Relaxed crystal structures

FeO (P42/mmc), relaxed in r2SCANh:
{"group": "P4_2/mmc", "cell": {"a": 2.99, "c": 5.319}, "sites": [["Fe", "2c", 0, 0.5, 0], ["O", "2e", 0, 0, 0.25]]}
